Relaxed structures from a DFT study of an adlayer of PF3 on Si-terminated CoSi2(111)

They can include metastable forms and reference structures, such as a clean host or a free molecule. Learned potentials proposed many of the starting structures, and made any amorphous part.

A slab (Co36F21P7Si72), relaxed in rev-vdW-DF2 with the first 54 atoms held:
136
Lattice="11.3475 0 0 -5.6737 9.8272 0 0 0 27.5" pbc="T T F"
Si 0 2.184 6
Si 3.783 2.184 6
Si 7.565 2.184 6
Si -1.891 5.46 6
Si 1.891 5.46 6
Si 5.674 5.46 6
Si -3.782 8.735 6
Si 0 8.735 6
Si 3.783 8.735 6
Co 1.891 1.092 6.772
Co 5.674 1.092 6.772
Co 9.456 1.092 6.772
Co 0 4.368 6.772
Co 3.783 4.368 6.772
Co 7.565 4.368 6.772
Co -1.891 7.643 6.772
Co 1.891 7.643 6.772
Co 5.674 7.643 6.772
Si 0 0 7.544
Si 3.783 0 7.544
Si 7.565 0 7.544
Si -1.891 3.276 7.544
Si 1.891 3.276 7.544
Si 5.674 3.276 7.544
Si -3.783 6.552 7.544
Si 0 6.552 7.544
Si 3.783 6.552 7.544
Si 1.891 1.092 9.088
Si 5.674 1.092 9.088
Si 9.456 1.092 9.088
Si 0 4.368 9.088
Si 3.783 4.368 9.088
Si 7.565 4.368 9.088
Si -1.891 7.643 9.088
Si 1.891 7.643 9.088
Si 5.674 7.643 9.088
Co 0 0 9.861
Co 3.783 0 9.861
Co 7.565 0 9.861
Co -1.891 3.276 9.861
Co 1.891 3.276 9.861
Co 5.674 3.276 9.861
Co -3.783 6.552 9.861
Co 0 6.552 9.861
Co 3.783 6.552 9.861
Si 0 2.184 10.633
Si 3.783 2.184 10.633
Si 7.565 2.184 10.633
Si -1.891 5.46 10.633
Si 1.891 5.46 10.633
Si 5.674 5.46 10.633
Si -3.782 8.735 10.633
Si 0 8.735 10.633
Si 3.783 8.735 10.633
Si -1.857 3.247 12.19
Si 1.878 3.244 12.19
Si 5.684 3.25 12.2
Si 0.015 6.534 12.174
Si -3.772 6.566 12.189
Si 3.799 6.568 12.19
Si -5.66 9.823 12.172
Si -1.883 9.821 12.174
Si 1.911 9.824 12.175
Co -1.878 5.444 12.91
Co 1.907 5.442 12.911
Co 5.686 5.457 12.922
Co 0.015 8.722 12.9
Co 0.008 2.138 13.039
Co 3.766 2.161 12.962
Co 7.603 2.163 12.96
Co -3.774 8.76 12.965
Co 3.798 8.763 12.971
Si 5.682 1.079 13.678
Si 0.01 4.362 13.698
Si 3.792 4.362 13.693
Si 7.574 4.364 13.691
Si -1.885 7.635 13.671
Si 1.903 7.632 13.673
Si 5.683 7.644 13.71
Si 1.9 1.083 13.802
Si 9.459 1.086 13.803
Si -1.885 5.481 15.198
Si 1.89 5.471 15.202
Si 5.672 5.468 15.228
Si 0.004 8.689 15.166
Si 3.759 2.173 15.274
Si 7.586 2.177 15.269
Si -3.768 8.752 15.272
Si 3.766 8.758 15.279
Si 0.002 2.152 15.366
Co 5.676 1.089 15.962
Co 0.002 4.367 15.995
Co 3.782 4.368 15.998
Co 7.562 4.374 15.996
Co -1.891 7.635 15.972
Co 1.893 7.631 15.975
Co 5.671 7.657 16.017
Co 1.912 1.087 16.419
Co 9.424 1.111 16.445
Si -1.762 9.748 16.635
Si 1.768 9.741 16.638
Si 5.67 3.287 16.65
Si -1.897 3.416 16.668
Si 1.895 3.399 16.693
Si 3.774 6.54 16.669
Si 7.566 6.546 16.668
Si 0 6.553 16.674
Si 5.659 9.741 16.719
P 2.165 1.039 18.475
P 9.098 1.217 18.494
F 3.428 1.713 19.149
F 7.692 1.683 19.064
F -3.454 9.485 19.244
F 1.093 1.713 19.423
F 9.958 2.148 19.432
F 3.558 9.728 19.376
F 5.335 5.407 19.787
F -1.277 5.838 19.756
P 4.443 6.736 19.835
F -0.583 9.022 19.839
P -2.865 5.992 19.874
F 5.646 7.769 20.004
F 8.16 4.454 20.14
F 1.992 4.577 20.089
F 1.244 7.499 20.069
P 0.611 8.73 20.868
P 1.136 4.102 21.365
F -2.926 6.481 21.384
F 4.034 6.656 21.367
P 5.657 2.668 21.594
F 2.211 3.069 21.933
F -0.228 7.893 21.921
F 7.108 2.372 22.187
F 4.906 1.439 22.294
F 1.497 5.321 22.319
F 5.236 3.797 22.631

A slab (Co36F21P7Si72), relaxed in rev-vdW-DF2 with the first 54 atoms held:
136
Lattice="11.3475 0 0 -5.6737 9.8272 0 0 0 27.5" pbc="T T F"
Si 0 2.184 6
Si 3.783 2.184 6
Si 7.565 2.184 6
Si -1.891 5.46 6
Si 1.891 5.46 6
Si 5.674 5.46 6
Si -3.782 8.735 6
Si 0 8.735 6
Si 3.783 8.735 6
Co 1.891 1.092 6.772
Co 5.674 1.092 6.772
Co 9.456 1.092 6.772
Co 0 4.368 6.772
Co 3.783 4.368 6.772
Co 7.565 4.368 6.772
Co -1.891 7.643 6.772
Co 1.891 7.643 6.772
Co 5.674 7.643 6.772
Si 0 0 7.544
Si 3.783 0 7.544
Si 7.565 0 7.544
Si -1.891 3.276 7.544
Si 1.891 3.276 7.544
Si 5.674 3.276 7.544
Si -3.783 6.552 7.544
Si 0 6.552 7.544
Si 3.783 6.552 7.544
Si 1.891 1.092 9.088
Si 5.674 1.092 9.088
Si 9.456 1.092 9.088
Si 0 4.368 9.088
Si 3.783 4.368 9.088
Si 7.565 4.368 9.088
Si -1.891 7.643 9.088
Si 1.891 7.643 9.088
Si 5.674 7.643 9.088
Co 0 0 9.861
Co 3.783 0 9.861
Co 7.565 0 9.861
Co -1.891 3.276 9.861
Co 1.891 3.276 9.861
Co 5.674 3.276 9.861
Co -3.783 6.552 9.861
Co 0 6.552 9.861
Co 3.783 6.552 9.861
Si 0 2.184 10.633
Si 3.783 2.184 10.633
Si 7.565 2.184 10.633
Si -1.891 5.46 10.633
Si 1.891 5.46 10.633
Si 5.674 5.46 10.633
Si -3.782 8.735 10.633
Si 0 8.735 10.633
Si 3.783 8.735 10.633
Si -1.856 3.248 12.19
Si 1.879 3.243 12.189
Si 5.685 3.251 12.2
Si 0.015 6.534 12.174
Si -3.771 6.566 12.189
Si 3.801 6.568 12.19
Si -5.658 9.823 12.171
Si -1.884 9.821 12.174
Si 1.911 9.824 12.175
Co -1.877 5.445 12.911
Co 1.908 5.441 12.91
Co 5.687 5.457 12.922
Co 0.014 8.722 12.9
Co 0.009 2.137 13.039
Co 3.765 2.161 12.963
Co 7.604 2.164 12.959
Co -3.773 8.76 12.969
Co 3.799 8.763 12.969
Si 5.683 1.08 13.676
Si 0.01 4.363 13.696
Si 3.793 4.362 13.693
Si 7.575 4.364 13.69
Si -1.885 7.635 13.676
Si 1.904 7.633 13.669
Si 5.683 7.644 13.711
Si 1.901 1.082 13.803
Si 9.461 1.086 13.802
Si -1.884 5.483 15.199
Si 1.891 5.471 15.201
Si 5.675 5.469 15.228
Si 0.003 8.689 15.166
Si 3.759 2.174 15.275
Si 7.588 2.178 15.268
Si -3.766 8.752 15.278
Si 3.769 8.759 15.277
Si 0.005 2.15 15.366
Co 5.678 1.09 15.958
Co 0.004 4.367 15.991
Co 3.784 4.369 15.998
Co 7.564 4.375 15.996
Co -1.89 7.635 15.982
Co 1.894 7.632 15.967
Co 5.671 7.659 16.017
Co 1.916 1.089 16.43
Co 9.428 1.108 16.442
Si 5.671 3.287 16.647
Si -1.757 9.75 16.64
Si 1.771 9.741 16.631
Si -1.894 3.414 16.662
Si 1.895 3.4 16.692
Si 3.774 6.543 16.664
Si 7.565 6.547 16.675
Si 0.003 6.552 16.675
Si 5.663 9.74 16.728
P 2.184 1.052 18.485
P 9.085 1.229 18.487
F 7.691 1.742 19.024
F 3.436 1.76 19.145
F -3.393 9.503 19.261
F 1.107 1.704 19.445
F 9.965 2.133 19.434
F 3.488 9.74 19.382
F -1.37 5.372 19.811
P 4.291 6.785 19.842
F 0.909 7.575 19.824
F 7.81 4.369 19.933
F 5.046 5.383 19.92
F -0.01 9.771 19.949
F 1.733 4.665 20.017
P -2.886 5.819 20.079
F 5.569 7.711 20.068
P 0.476 8.622 20.952
F 3.748 6.818 21.337
F -0.968 8.019 21.255
P 1.088 4.152 21.394
P 5.654 2.67 21.674
F -2.826 5.835 21.667
F 7.111 2.08 21.974
F 2.45 3.647 22.056
F 1.019 5.571 22.123
F 4.837 1.558 22.486
F 5.658 3.795 22.801

A slab (Co36F21P7Si72), relaxed in rev-vdW-DF2 with the first 54 atoms held:
136
Lattice="11.3475 0 0 -5.6737 9.8272 0 0 0 27.5" pbc="T T F"
Si 0 2.184 6
Si 3.783 2.184 6
Si 7.565 2.184 6
Si -1.891 5.46 6
Si 1.891 5.46 6
Si 5.674 5.46 6
Si -3.782 8.735 6
Si 0 8.735 6
Si 3.783 8.735 6
Co 1.891 1.092 6.772
Co 5.674 1.092 6.772
Co 9.456 1.092 6.772
Co 0 4.368 6.772
Co 3.783 4.368 6.772
Co 7.565 4.368 6.772
Co -1.891 7.643 6.772
Co 1.891 7.643 6.772
Co 5.674 7.643 6.772
Si 0 0 7.544
Si 3.783 0 7.544
Si 7.565 0 7.544
Si -1.891 3.276 7.544
Si 1.891 3.276 7.544
Si 5.674 3.276 7.544
Si -3.783 6.552 7.544
Si 0 6.552 7.544
Si 3.783 6.552 7.544
Si 1.891 1.092 9.088
Si 5.674 1.092 9.088
Si 9.456 1.092 9.088
Si 0 4.368 9.088
Si 3.783 4.368 9.088
Si 7.565 4.368 9.088
Si -1.891 7.643 9.088
Si 1.891 7.643 9.088
Si 5.674 7.643 9.088
Co 0 0 9.861
Co 3.783 0 9.861
Co 7.565 0 9.861
Co -1.891 3.276 9.861
Co 1.891 3.276 9.861
Co 5.674 3.276 9.861
Co -3.783 6.552 9.861
Co 0 6.552 9.861
Co 3.783 6.552 9.861
Si 0 2.184 10.633
Si 3.783 2.184 10.633
Si 7.565 2.184 10.633
Si -1.891 5.46 10.633
Si 1.891 5.46 10.633
Si 5.674 5.46 10.633
Si -3.782 8.735 10.633
Si 0 8.735 10.633
Si 3.783 8.735 10.633
Si 1.9 3.247 12.197
Si 5.719 3.249 12.199
Si -1.868 3.256 12.186
Si -3.759 6.537 12.184
Si 0.029 6.537 12.185
Si 3.811 6.561 12.197
Si -5.647 9.81 12.185
Si -1.862 9.814 12.185
Si 1.92 9.815 12.186
Co 3.809 2.169 12.928
Co -1.869 5.446 12.921
Co 1.921 5.445 12.923
Co 5.698 5.444 12.926
Co -3.756 8.722 12.924
Co 0.027 8.722 12.927
Co -0.004 2.15 12.969
Co 7.614 2.154 12.977
Co 3.806 8.755 12.974
Si 1.913 1.079 13.707
Si 5.693 1.079 13.714
Si 0.019 4.357 13.686
Si 3.804 4.355 13.703
Si 7.585 4.357 13.708
Si -1.87 7.633 13.692
Si 1.911 7.633 13.707
Si 5.696 7.633 13.703
Si 9.474 1.081 13.813
Si 3.804 2.172 15.242
Si 5.693 5.448 15.24
Si -1.878 5.479 15.218
Si 1.909 5.452 15.235
Si -3.741 8.714 15.222
Si -0.004 8.715 15.227
Si -0.005 2.158 15.291
Si 7.601 2.16 15.299
Si 3.799 8.753 15.298
Co 1.908 1.086 16.008
Co 5.689 1.084 16.018
Co 0.014 4.357 15.971
Co 3.798 4.36 16.011
Co 7.578 4.357 16.009
Co -1.875 7.637 16.002
Co 1.908 7.635 16.009
Co 5.69 7.632 15.998
Co 9.474 1.083 16.398
Si 1.908 3.283 16.666
Si 5.672 3.277 16.699
Si -1.874 3.391 16.668
Si -3.765 6.547 16.694
Si 0.011 6.536 16.675
Si 3.793 6.534 16.679
Si -5.555 9.757 16.684
Si -1.884 9.82 16.707
Si 1.802 9.759 16.701
P 9.49 1.125 18.468
F -0.652 1.801 19.247
F 8.326 1.831 19.267
F 3.815 9.595 19.296
F -1.115 4.964 19.598
F 5.808 5.379 19.663
F -0.709 8.223 19.673
P 4.917 6.697 19.825
F 6.119 7.749 19.775
P 1.84 3.483 20.002
F 2.423 2 20.061
F 1.358 7.089 20.133
P 0.773 8.58 20.17
F 5.58 2.211 20.256
F 3.156 4.231 20.53
P -2.276 5.612 20.496
F 8.492 4.24 21.07
F 1.054 3.455 21.379
F 4.754 6.651 21.405
F -1.368 5.99 21.745
F 0.452 8.633 21.724
P 5.767 2.698 21.773
F 0.736 0.004 21.933
F 6.981 1.732 22.136
P -3.481 9.216 22.143
F 4.603 1.806 22.403
F -3.936 7.75 22.594
F -3.218 9.801 23.597

A slab (Co36F21P7Si72), relaxed in rev-vdW-DF2 with the first 54 atoms held:
136
Lattice="11.3475 0 0 -5.6737 9.8272 0 0 0 27.5" pbc="T T F"
Si 0 2.184 6
Si 3.783 2.184 6
Si 7.565 2.184 6
Si -1.891 5.46 6
Si 1.891 5.46 6
Si 5.674 5.46 6
Si -3.782 8.735 6
Si 0 8.735 6
Si 3.783 8.735 6
Co 1.891 1.092 6.772
Co 5.674 1.092 6.772
Co 9.456 1.092 6.772
Co 0 4.368 6.772
Co 3.783 4.368 6.772
Co 7.565 4.368 6.772
Co -1.891 7.643 6.772
Co 1.891 7.643 6.772
Co 5.674 7.643 6.772
Si 0 0 7.544
Si 3.783 0 7.544
Si 7.565 0 7.544
Si -1.891 3.276 7.544
Si 1.891 3.276 7.544
Si 5.674 3.276 7.544
Si -3.783 6.552 7.544
Si 0 6.552 7.544
Si 3.783 6.552 7.544
Si 1.891 1.092 9.088
Si 5.674 1.092 9.088
Si 9.456 1.092 9.088
Si 0 4.368 9.088
Si 3.783 4.368 9.088
Si 7.565 4.368 9.088
Si -1.891 7.643 9.088
Si 1.891 7.643 9.088
Si 5.674 7.643 9.088
Co 0 0 9.861
Co 3.783 0 9.861
Co 7.565 0 9.861
Co -1.891 3.276 9.861
Co 1.891 3.276 9.861
Co 5.674 3.276 9.861
Co -3.783 6.552 9.861
Co 0 6.552 9.861
Co 3.783 6.552 9.861
Si 0 2.184 10.633
Si 3.783 2.184 10.633
Si 7.565 2.184 10.633
Si -1.891 5.46 10.633
Si 1.891 5.46 10.633
Si 5.674 5.46 10.633
Si -3.782 8.735 10.633
Si 0 8.735 10.633
Si 3.783 8.735 10.633
Si 3.795 0.018 12.187
Si -1.879 3.269 12.175
Si 1.884 3.257 12.186
Si 5.704 3.259 12.186
Si 0.032 6.532 12.188
Si 7.557 6.532 12.188
Si 3.795 6.565 12.186
Si -5.657 9.819 12.174
Si 1.904 9.821 12.175
Co -1.879 5.452 12.918
Co -3.768 8.728 12.918
Co 0.011 8.728 12.915
Co -0.014 2.161 12.962
Co 3.793 2.211 12.963
Co 7.6 2.164 12.959
Co 1.93 5.436 12.96
Co 5.658 5.438 12.964
Co 3.798 8.758 12.958
Si 1.899 1.086 13.697
Si 5.683 1.088 13.694
Si 0.006 4.361 13.695
Si 7.574 4.362 13.697
Si -1.883 7.638 13.685
Si 1.9 7.641 13.685
Si 5.685 7.64 13.698
Si 9.462 1.089 13.761
Si 3.791 4.364 13.788
Si -1.893 5.485 15.208
Si -3.756 8.722 15.21
Si -0.027 8.722 15.203
Si -0.051 2.155 15.265
Si 3.78 2.208 15.277
Si 7.613 2.159 15.259
Si 1.914 5.445 15.273
Si 5.657 5.451 15.278
Si 3.787 8.791 15.257
Co 1.89 1.095 15.994
Co 5.67 1.093 15.991
Co -0.001 4.368 15.993
Co 7.564 4.368 15.995
Co -1.891 7.644 16.008
Co 1.893 7.643 15.976
Co 5.676 7.646 15.998
Co 9.45 1.091 16.376
Co 3.782 4.372 16.391
Si 3.78 6.665 16.647
Si 1.785 9.768 16.644
Si 1.796 3.225 16.654
Si 5.764 3.223 16.653
Si -1.892 3.394 16.677
Si -3.776 6.556 16.685
Si -0.005 6.554 16.663
Si -5.575 9.773 16.673
Si -1.896 9.822 16.681
P 9.411 1.053 18.441
P 3.795 4.385 18.454
F 8.226 1.737 19.23
F 3.704 9.494 19.203
F -0.756 1.703 19.269
F 3.747 3.013 19.25
F 4.991 5.033 19.253
F 2.623 5.093 19.265
F 0.536 8.799 19.647
P 0.068 7.277 19.81
F 8.244 4.702 20.014
F -1.486 7.564 19.999
F 6.644 7.394 20.28
P -4.368 8.925 20.565
F 0.042 4.139 20.715
F 5.995 1.975 20.909
F 1.518 2.304 21.136
F 0.447 7.12 21.348
F 5.635 9.295 21.334
P 4.786 1.142 21.539
P 8.177 4.273 21.555
P 1.068 3.661 21.851
F 6.717 4.823 21.865
F -3.461 8.713 21.859
F -2.354 5.514 22.142
F 4.257 2.279 22.529
F 5.636 0.322 22.604
F -0.008 3.026 22.834

A slab (Co36F21P7Si72), relaxed in rev-vdW-DF2 with the first 54 atoms held:
136
Lattice="11.3475 0 0 -5.6737 9.8272 0 0 0 27.5" pbc="T T F"
Si 0 2.184 6
Si 3.783 2.184 6
Si 7.565 2.184 6
Si -1.891 5.46 6
Si 1.891 5.46 6
Si 5.674 5.46 6
Si -3.782 8.735 6
Si 0 8.735 6
Si 3.783 8.735 6
Co 1.891 1.092 6.772
Co 5.674 1.092 6.772
Co 9.456 1.092 6.772
Co 0 4.368 6.772
Co 3.783 4.368 6.772
Co 7.565 4.368 6.772
Co -1.891 7.643 6.772
Co 1.891 7.643 6.772
Co 5.674 7.643 6.772
Si 0 0 7.544
Si 3.783 0 7.544
Si 7.565 0 7.544
Si -1.891 3.276 7.544
Si 1.891 3.276 7.544
Si 5.674 3.276 7.544
Si -3.783 6.552 7.544
Si 0 6.552 7.544
Si 3.783 6.552 7.544
Si 1.891 1.092 9.088
Si 5.674 1.092 9.088
Si 9.456 1.092 9.088
Si 0 4.368 9.088
Si 3.783 4.368 9.088
Si 7.565 4.368 9.088
Si -1.891 7.643 9.088
Si 1.891 7.643 9.088
Si 5.674 7.643 9.088
Co 0 0 9.861
Co 3.783 0 9.861
Co 7.565 0 9.861
Co -1.891 3.276 9.861
Co 1.891 3.276 9.861
Co 5.674 3.276 9.861
Co -3.783 6.552 9.861
Co 0 6.552 9.861
Co 3.783 6.552 9.861
Si 0 2.184 10.633
Si 3.783 2.184 10.633
Si 7.565 2.184 10.633
Si -1.891 5.46 10.633
Si 1.891 5.46 10.633
Si 5.674 5.46 10.633
Si -3.782 8.735 10.633
Si 0 8.735 10.633
Si 3.783 8.735 10.633
Si 3.794 0.018 12.187
Si -1.88 3.27 12.175
Si 1.883 3.258 12.186
Si 5.704 3.26 12.186
Si 0.031 6.531 12.188
Si 7.557 6.532 12.187
Si 3.795 6.565 12.186
Si -5.657 9.819 12.175
Si 1.903 9.821 12.175
Co -1.88 5.453 12.918
Co -3.768 8.727 12.919
Co 0.01 8.727 12.915
Co -0.015 2.162 12.962
Co 3.793 2.211 12.961
Co 7.6 2.165 12.959
Co 1.929 5.435 12.961
Co 5.658 5.438 12.964
Co 3.797 8.759 12.958
Si 1.898 1.087 13.696
Si 5.682 1.088 13.692
Si 0.006 4.362 13.697
Si 7.574 4.363 13.699
Si -1.884 7.638 13.687
Si 1.9 7.641 13.684
Si 5.684 7.641 13.698
Si 9.461 1.089 13.76
Si 3.79 4.364 13.788
Si -1.893 5.486 15.208
Si -3.757 8.722 15.212
Si -0.028 8.721 15.203
Si -0.053 2.159 15.265
Si 3.778 2.208 15.275
Si 7.614 2.16 15.258
Si 1.915 5.445 15.274
Si 5.657 5.452 15.277
Si 3.785 8.79 15.257
Co 1.887 1.095 15.992
Co 5.669 1.093 15.987
Co 0 4.37 15.995
Co 7.565 4.37 15.999
Co -1.891 7.644 16.012
Co 1.892 7.643 15.974
Co 5.674 7.646 15.998
Co 9.447 1.092 16.38
Co 3.783 4.371 16.388
Si 5.765 3.221 16.646
Si 1.784 9.767 16.642
Si 1.795 3.224 16.658
Si -1.891 3.395 16.679
Si -3.778 6.558 16.686
Si -0.006 6.556 16.666
Si 3.778 6.664 16.651
Si -5.582 9.777 16.666
Si -1.897 9.823 16.682
P 9.389 1.069 18.449
P 3.815 4.363 18.451
F 8.198 1.766 19.216
F 3.788 2.986 19.232
F 5.026 5.008 19.238
F 3.667 9.519 19.223
F -0.781 1.718 19.275
F 2.66 5.066 19.284
F 0.493 8.856 19.642
F -4.268 9.248 19.666
P 0.298 7.279 19.829
P -4.351 7.768 20.272
F -1.172 7.336 20.445
F -0.019 4.29 20.616
F 5.433 7.749 20.561
F 1.469 2.442 20.937
F 5.81 1.813 21.008
F 1.102 7.138 21.193
P 4.554 0.983 21.552
F -3.865 8.136 21.741
P 0.732 3.541 21.822
P 7.903 4.094 21.793
F 6.581 4.991 21.882
F -0.5 2.64 22.285
F -2.444 5.159 22.442
F 5.346 0.074 22.59
F 4.031 2.078 22.588
F 7.652 3.225 23.098

A slab (Co36F24P8Si72), relaxed in rev-vdW-DF2 with the first 54 atoms held:
140
Lattice="11.3475 0 0 -5.6737 9.8272 0 0 0 27.5" pbc="T T F"
Si 0 2.184 6
Si 3.783 2.184 6
Si 7.565 2.184 6
Si -1.891 5.46 6
Si 1.891 5.46 6
Si 5.674 5.46 6
Si -3.782 8.735 6
Si 0 8.735 6
Si 3.783 8.735 6
Co 1.891 1.092 6.772
Co 5.674 1.092 6.772
Co 9.456 1.092 6.772
Co 0 4.368 6.772
Co 3.783 4.368 6.772
Co 7.565 4.368 6.772
Co -1.891 7.643 6.772
Co 1.891 7.643 6.772
Co 5.674 7.643 6.772
Si 0 0 7.544
Si 3.783 0 7.544
Si 7.565 0 7.544
Si -1.891 3.276 7.544
Si 1.891 3.276 7.544
Si 5.674 3.276 7.544
Si -3.783 6.552 7.544
Si 0 6.552 7.544
Si 3.783 6.552 7.544
Si 1.891 1.092 9.088
Si 5.674 1.092 9.088
Si 9.456 1.092 9.088
Si 0 4.368 9.088
Si 3.783 4.368 9.088
Si 7.565 4.368 9.088
Si -1.891 7.643 9.088
Si 1.891 7.643 9.088
Si 5.674 7.643 9.088
Co 0 0 9.861
Co 3.783 0 9.861
Co 7.565 0 9.861
Co -1.891 3.276 9.861
Co 1.891 3.276 9.861
Co 5.674 3.276 9.861
Co -3.783 6.552 9.861
Co 0 6.552 9.861
Co 3.783 6.552 9.861
Si 0 2.184 10.633
Si 3.783 2.184 10.633
Si 7.565 2.184 10.633
Si -1.891 5.46 10.633
Si 1.891 5.46 10.633
Si 5.674 5.46 10.633
Si -3.782 8.735 10.633
Si 0 8.735 10.633
Si 3.783 8.735 10.633
Si -1.871 3.312 12.139
Si 1.855 3.26 12.14
Si -0.017 6.52 12.146
Si 0.032 0.025 12.15
Si 3.72 0.018 12.153
Si 7.571 0 12.154
Si 5.665 3.309 12.159
Si 3.788 6.533 12.167
Si 7.568 6.538 12.153
Co -0.055 8.719 12.892
Co 3.731 2.223 12.973
Co 7.604 2.222 12.989
Co 1.882 5.418 12.992
Co 3.816 8.751 12.985
Co -0.016 2.206 13.087
Co 5.679 5.464 13.142
Co -3.793 8.709 13.056
Co -1.888 5.47 13.164
Si 5.656 1.096 13.466
Si 9.457 1.1 13.639
Si 1.862 7.645 13.558
Si 1.875 1.073 13.743
Si 0.002 4.373 13.686
Si 3.765 4.381 13.74
Si 7.574 4.375 13.656
Si -1.91 7.657 13.672
Si 5.676 7.654 13.654
Si 3.674 2.247 15.239
Si -0.155 8.748 15.161
Si 3.791 8.748 15.239
Si 7.658 2.26 15.28
Si 1.848 5.425 15.273
Si -0.027 2.232 15.359
Si 5.712 5.487 15.427
Si -3.785 8.666 15.362
Si -1.875 5.469 15.458
Co 5.668 1.182 15.664
Co 1.837 7.654 15.808
Co 1.819 1.008 16.146
Si 1.706 9.805 16.285
Co 3.785 4.407 16.402
Co 9.359 1.003 16.541
Si 5.684 3.204 16.501
Si 0.059 6.676 16.6
Si 3.657 6.656 16.573
Co -1.884 7.779 16.555
Si 5.615 9.794 16.579
Si 3.91 0.228 16.689
Co 7.625 4.314 16.728
Co 0.008 4.447 16.671
Co 5.68 7.613 16.685
Si -1.82 3.207 16.768
Si 1.912 3.317 16.752
Si -3.72 6.537 16.793
F 4.336 0.833 18.168
P 1.6 1.663 18.163
P 3.935 4.589 18.443
P 8.746 0.358 18.469
P -1.656 7.973 18.596
F 2.88 8.629 18.692
F 0.133 1.866 18.784
P 7.541 3.834 18.762
P 0.187 4.701 18.757
P 5.802 7.816 18.757
F 7.317 0.733 19.033
F 5.277 5.186 19.051
F 3.013 5.597 19.233
F -0.296 8.5 19.183
F 8.649 2.853 19.345
F 6.338 2.987 19.339
F 0.62 6.125 19.302
F 3.82 3.395 19.449
F -5.201 9.24 19.367
F -1.826 6.712 19.518
F 6.946 7.07 19.54
F -2.605 8.877 19.457
F 2.279 1.387 19.55
F 1.222 3.922 19.674
F 9.54 0.595 19.804
F -0.995 4.465 19.758
F 4.686 7.505 19.819
F 7.661 4.832 19.96
F 5.091 0.928 21.269
F 1.232 9.251 21.735
F 7.2 1.786 22.029
P 6.152 0.65 22.42
